Relaxed structures: Pcca BiGaO3(001) on P63mc ZnO(11-20)

1 cell of BiGaO3(001) on 1 of ZnO(11-20), with [010] along [0001]; the film is strained by +3.4% and +1.1% in the plane and −2.1% along its normal. The learned potential PET-MAD placed the film on the substrate, for up to three pairs of terminations. DFT then relaxed up to 6 Å on each side of the interface, with the rest of the substrate held and the rest of the film rigid, and the same atoms of each slab alone.

The interface (8 Bi, 8 Ga, 52 O and 28 Zn atoms), relaxed in r2SCAN+rVV10:
96
Lattice="5.2019 0 0 0 5.5981 0 0 0 56" pbc="T T F"
O 3.242 0.98 7.443
O 0.642 4.628 7.446
Zn 5.065 0.711 7.689
Zn 2.465 4.895 7.691
Zn 2.601 1.911 9.014
Zn 0 3.692 9.012
O 0.631 1.843 9.065
O 3.232 3.761 9.064
O 3.218 0.95 10.661
Zn 5.193 0.916 10.695
O 0.618 4.651 10.662
Zn 2.592 4.683 10.696
O 0.627 1.866 12.284
Zn 2.603 1.866 12.284
Zn 0.002 3.732 12.284
O 3.228 3.732 12.284
Zn 0.002 0.933 13.9
O 3.228 0.933 13.9
O 0.627 4.665 13.9
Zn 2.603 4.665 13.9
O 0.627 1.866 15.516
Zn 2.603 1.866 15.516
Zn 0.002 3.732 15.516
O 3.228 3.732 15.516
Zn 0.002 0.933 17.132
O 3.228 0.933 17.132
O 0.627 4.665 17.132
Zn 2.603 4.665 17.132
O 0.627 1.866 18.748
Zn 2.603 1.866 18.748
Zn 0.002 3.732 18.748
O 3.228 3.732 18.748
Zn 0.002 0.933 20.364
O 3.228 0.933 20.364
O 0.627 4.665 20.364
Zn 2.603 4.665 20.364
O 0.627 1.866 21.98
Zn 2.603 1.866 21.98
Zn 0.002 3.732 21.98
O 3.228 3.732 21.98
O 3.223 0.943 23.617
Zn 5.199 0.948 23.6
O 0.629 4.689 23.561
Zn 2.599 4.674 23.585
Zn 5.181 3.742 25.143
O 0.624 1.888 25.215
Zn 2.601 1.859 25.249
O 3.214 3.725 25.193
O 0.616 4.729 26.697
Zn 0.002 0.981 26.837
Zn 2.572 4.651 26.81
O 3.22 0.92 26.891
Zn 5.145 3.86 28.308
O 0.624 2.003 28.442
O 3.211 3.673 28.378
Zn 2.648 1.803 28.539
O 0.708 5.113 29.583
Ga 0.133 1.2 30.103
O 3.486 1.099 30.285
Bi 2.481 4.398 30.579
O 1.136 2.411 31.148
O 1.173 5.282 32.196
O 3.589 3.542 32.593
Bi 2.411 1.658 32.696
Ga 5.172 4.28 33.156
O 0.861 2.777 33.993
O 4.535 0.034 34.28
Ga 0.09 1.505 35.157
Bi 2.692 4.306 35.472
O 1.506 0.661 36.012
O 3.879 2.354 36.014
O 1.507 3.462 37.092
O 3.881 5.154 37.087
Bi 2.692 1.505 37.63
Ga 0.092 4.308 37.947
O 0.823 0.108 38.969
O 4.565 2.908 38.968
Ga 0.094 1.509 39.989
Bi 2.695 4.304 40.308
O 3.881 0.662 40.844
O 1.505 2.356 40.849
O 3.883 3.457 41.924
O 1.508 5.152 41.923
Bi 2.696 1.507 42.462
Ga 0.095 4.304 42.78
O 4.546 0.116 43.776
O 0.798 2.919 43.821
Ga 0.206 1.415 44.792
Bi 2.733 4.37 45.174
O 1.762 0.677 45.453
O 4.206 2.317 45.914
O 4.16 5.093 46.672
O 1.706 3.427 46.883
Ga 5.109 3.582 47.194
Bi 2.955 1.47 47.522
O 4.408 2.594 48.534

The strained slab of Pcca BiGaO3(001) alone (8 Bi, 8 Ga and 24 O atoms), relaxed in r2SCAN+rVV10:
40
Lattice="5.2019 0 0 0 5.5981 0 0 0 33.6" pbc="T T F"
O 0.97 5.373 7.249
Bi 2.444 4.268 8.253
Ga 0.28 0.766 8.589
O 3.679 0.605 8.893
O 1.225 2.283 9.102
O 1.184 5.107 9.867
O 3.629 3.462 10.306
Bi 2.651 1.566 10.601
Ga 5.18 4.201 10.979
O 4.59 0.104 11.95
O 0.834 2.893 11.985
Ga 0.087 1.49 12.989
Bi 2.689 4.291 13.305
O 1.504 0.646 13.845
O 3.877 2.339 13.847
O 1.504 3.447 14.925
O 3.878 5.14 14.92
Bi 2.689 1.49 15.463
Ga 0.089 4.294 15.78
O 0.821 0.093 16.802
O 4.563 2.894 16.801
Ga 0.091 1.494 17.822
Bi 2.692 4.29 18.141
O 3.878 0.647 18.677
O 1.503 2.341 18.682
O 3.88 3.443 19.756
O 1.505 5.137 19.756
Bi 2.693 1.492 20.295
Ga 0.092 4.289 20.613
O 4.544 0.102 21.609
O 0.795 2.905 21.654
Ga 0.203 1.4 22.625
Bi 2.73 4.355 23.006
O 1.759 0.663 23.285
O 4.203 2.302 23.747
O 4.157 5.078 24.505
O 1.703 3.412 24.716
Ga 5.106 3.567 25.026
Bi 2.952 1.456 25.355
O 4.405 2.579 26.366
